Relaxed surfaces of ZnGeGaInAs4 (I-4)

Miller indices refer to the conventional cell with roughly a = 5.8 Å, c = 11.6 Å. A slab's termination, or an adsorbate's site, needn't be the most stable one. Unless it was free, the lattice is the bulk crystal's, which may come from another functional.

A (110) slab (12 As, 3 Ga, 3 Ge, 3 In and 3 Zn atoms), relaxed in r2SCAN with the first 8 atoms held:
24
Lattice="7.0391 0 0 -2.2772 6.6606 0 0 0 24.6922" pbc="T T F"
As 2.451 5.779 11.264
Zn 0 0 11.367
Ge 2.381 3.33 11.367
As 0.086 2.472 11.471
In 3.52 0 13.414
As 3.554 2.619 13.4
Ga -1.139 3.33 13.414
As -1.225 5.781 13.428
As -0.046 2.489 6.936
As 2.349 5.957 7.133
Ge 6.741 0.265 7.739
Zn 2.029 3.57 7.725
In -1.118 3.284 9.248
As -1.073 5.914 9.314
Ga 1.278 6.647 9.256
As 3.442 2.443 9.358
As 0.118 2.453 15.351
Ge 7.03 0.005 15.471
Zn 2.474 3.247 15.583
As 2.469 5.758 15.58
Ga 3.263 0.33 17.036
In 5.532 3.488 17.096
As -1.219 6.066 17.58
As 3.271 2.551 17.847

A (100) slab (16 As, 4 Ga, 4 Ge, 4 In and 4 Zn atoms), relaxed in r2SCAN:
32
Lattice="5.7896 0 0 0 11.4524 0 0 0 25.7926" pbc="T T F"
As 4.788 2.17 7.095
As 0.774 3.951 7.193
Ga 2.87 3.001 8.479
In 3.672 7.646 8.719
Zn 5.425 0.563 8.775
Ge 5.628 5.565 8.805
As 1.646 1.343 9.895
As 4.4 10.06 9.911
As 1.363 7.072 10.007
As 4.05 4.359 10.162
In 0.008 2.817 11.392
Ga 0.05 8.671 11.386
Ge 2.944 11.4 11.408
Zn 2.772 5.819 11.614
As 4.447 7.125 12.833
As 1.463 10.068 12.787
As 4.238 1.399 12.96
As 1.432 4.342 13.006
Zn 0.122 0.093 14.178
Ga 2.845 2.944 14.406
Ge 5.74 5.674 14.384
In 2.887 8.543 14.401
As 4.635 10.085 15.631
As 1.532 1.345 15.786
As 4.285 4.334 15.882
As 1.248 7.069 15.897
Zn 3.26 6.289 17.017
Ge 3.057 11.291 16.987
In 5.013 1.92 17.074
Ga 0.025 8.727 17.314
As 2.121 9.677 18.6
As 3.896 7.897 18.697

A (102) slab (20 As, 5 Ga, 5 Ge, 5 In and 5 Zn atoms), relaxed in r2SCAN with the first 8 atoms held:
40
Lattice="5.7896 0 0 0 16.2861 0 0 0 22.6768" pbc="T T F"
As 1.53 16.264 11.241
Ga 2.895 2.013 11.331
Zn 2.895 6.085 11.331
As 1.364 8.03 11.33
In 2.895 10.156 11.331
As 1.384 12.296 11.319
Ge 2.895 14.228 11.331
As 1.511 4.035 11.436
As 1.237 0.22 6.995
As 1.513 4.072 6.988
As 1.171 12.117 6.995
As 1.225 8.103 7.162
In 2.449 14.254 7.646
Ge 2.531 2.033 7.745
Zn 2.452 10.175 7.697
Ga 2.528 6.164 7.759
In 0.034 4.072 9.238
As 4.414 10.185 9.184
Ga 0.081 12.192 9.178
Zn 0.06 16.221 9.244
As 4.328 1.913 9.315
As 4.326 6.212 9.337
Ge 0.007 8.175 9.256
As 4.423 14.209 9.368
As 4.449 6.049 13.27
As 4.295 14.134 13.349
As 4.287 2.073 13.369
Ge 0.009 3.994 13.413
Ga 0.016 8.081 13.404
Zn 0.051 12.218 13.413
As 4.467 10.152 13.454
In 0.095 16.256 13.503
Ge 2.543 10.221 14.859
Zn 2.446 1.931 14.999
In 2.507 6.001 14.981
Ga 2.484 14.216 14.959
As 1.302 8.28 15.542
As 1.091 3.904 15.582
As 1.367 12.138 15.581
As 1.4 16.171 15.788

A (121) slab (20 As, 5 Ga, 5 Ge, 5 In and 5 Zn atoms), relaxed in r2SCAN with the first 14 atoms held:
40
Lattice="7.0391 0 0 0.1038 10.7971 0 0 0 26.5926" pbc="T T F"
In 1.242 8.492 11.215
As 2.295 2.307 11.425
Ge 7.039 1.552 11.846
As 1.208 6.073 12.221
Ga 5.901 5.41 12.478
As 7.073 10.122 12.871
Zn 4.762 9.268 13.109
As 5.987 3.137 13.394
In 3.52 2.328 13.74
As 4.676 6.941 13.95
Ge 2.381 6.186 14.372
As 3.589 10.707 14.746
Ga 1.242 10.044 15.003
As 2.311 3.959 15.396
As 3.352 8.417 7.35
As 2.624 0.054 7.605
As 1.593 4.632 8.05
Ga 1.48 7.012 8.066
Zn 0.431 0.028 8.567
As 6.875 8.519 8.933
In 6.348 4.078 9.038
Ge 4.598 7.836 9.414
As 5.869 1.525 9.669
Ga 3.44 0.689 9.844
As 4.602 5.525 10.324
Zn 2.28 4.611 10.473
As 3.686 9.367 11.023
Zn 7.014 3.114 15.606
As 1.282 7.769 15.895
In 5.791 7.162 16.349
As 6.819 0.732 16.416
Ge 4.615 10.751 16.968
As 5.828 4.67 17.175
Ga 3.558 3.839 17.596
Zn 2.736 7.488 17.819
As 4.79 8.692 18.231
In 1.26 1.545 18.354
As 3.81 1.594 18.653
Ge 0.583 4.141 18.65
As 2.45 5.45 19.166

A (211) slab (20 As, 5 Ga, 5 Ge, 5 In and 5 Zn atoms), relaxed in r2SCAN with the first 15 atoms held:
40
Lattice="7.0391 0 0 -0.1038 10.7971 0 0 0 26.6565" pbc="T T F"
As 2.347 2.306 11.388
In 3.416 8.469 11.59
As 0.948 9.288 11.91
Ge 2.277 4.611 12.221
As -0.018 5.445 12.451
Ga 1.139 0.753 12.852
As 5.831 1.406 13.135
Zn 6.935 7.693 13.484
As 4.624 8.469 13.914
In 5.797 3.835 14.115
As 3.329 4.654 14.436
Ge 4.554 10.774 14.746
As 2.363 0.811 14.976
Ga 3.416 6.916 15.378
As 1.069 7.569 15.66
As 2.199 3.905 7.231
Ge 3.985 2.577 7.938
As 0.989 10.613 7.892
Ga 3.424 0.123 8.334
As 6.843 6.971 8.538
Zn 1.945 5.815 8.741
In 1.045 2.231 9.01
As 5.7 3.198 9.48
Ge 0.069 9.137 9.627
As 4.796 10.041 9.985
Ga 5.871 5.531 10.259
As 3.472 6.04 10.623
Zn 4.676 1.513 11.01
Zn 2.383 3.03 16.112
As 0.029 3.852 16.497
In 1.095 9.952 16.785
As 5.679 0.066 16.982
Ge 0.009 6.209 17.314
Ga 5.349 2.47 17.503
As 4.753 6.991 17.485
Zn 4.057 9.258 18.107
As 3.228 2.779 18.472
In 3.134 5.344 18.671
As 1.925 9.252 19.21
As 1.134 6.881 19.443

A (101) slab (36 As, 9 Ga, 9 Ge, 9 In and 9 Zn atoms), relaxed in r2SCAN with the first 36 atoms held:
72
Lattice="7.0391 0 0 0.1038 15.8322 0 0 0 30.459" pbc="T T F"
In 3.52 4.764 11.663
In 5.901 10.041 11.663
In 1.242 15.318 11.663
As 6.969 1.711 12.337
As 2.311 6.988 12.337
As 4.692 12.265 12.337
Zn 4.658 1.074 12.955
Zn 7.039 6.352 12.955
Zn 2.381 11.629 12.955
As 3.486 3.122 13.704
As 5.867 8.399 13.704
As 1.208 13.676 13.704
Ga 1.139 2.662 14.247
Ga 3.52 7.939 14.247
Ga 5.901 13.217 14.247
As 6.953 4.711 14.807
As 2.295 9.989 14.807
As 4.676 15.266 14.807
Ge 4.658 4.25 15.539
Ge 7.039 9.527 15.539
Ge 2.381 14.805 15.539
As 1.225 1.105 16.139
As 3.606 6.382 16.139
As 5.987 11.659 16.139
In 5.797 0.561 16.83
In 1.139 5.838 16.83
In 3.52 11.115 16.83
As 4.588 2.785 17.504
As 6.969 8.062 17.504
As 2.311 13.34 17.504
Zn 2.277 2.148 18.122
Zn 4.658 7.426 18.122
Zn 7.039 12.703 18.122
As 1.105 4.196 18.871
As 3.486 9.473 18.871
As 5.867 14.751 18.871
As 2.773 15.533 7.37
Zn 0.49 0.295 8.258
As 6.011 2.215 8.271
As 3.46 13.293 8.28
As 1.252 7.672 8.37
Zn 1.905 5.453 8.702
Ga 3.827 1.234 8.916
Ga 6.206 7.168 9.545
As 4.703 9.045 9.48
Ga 1.532 12.471 9.492
As 2.39 3.375 9.646
As 6.922 14.206 9.635
Ge 7.052 3.063 10.291
Ge 2.498 8.454 10.361
Ge 4.65 13.8 10.424
As 6.018 5.238 10.97
As 1.367 10.572 10.972
As 3.619 0.094 11.071
Ga 5.831 3.741 19.444
Ga 3.495 14.366 19.407
Ga 1.209 8.821 19.531
As 6.924 10.962 19.901
As 4.615 5.808 19.983
As 2.116 0.58 20.073
Ge 6.797 0.157 20.737
Ge 2.348 5.177 20.725
Ge 4.649 10.448 20.791
As 3.466 12.616 21.209
In 3.265 2.608 21.379
As 5.916 2.341 21.488
As 1.443 7.335 21.588
In 5.858 7.392 21.705
In 0.888 12.498 21.715
Zn 5.061 13.729 22.473
As 4.78 9.416 22.888
As 7.117 14.716 22.888
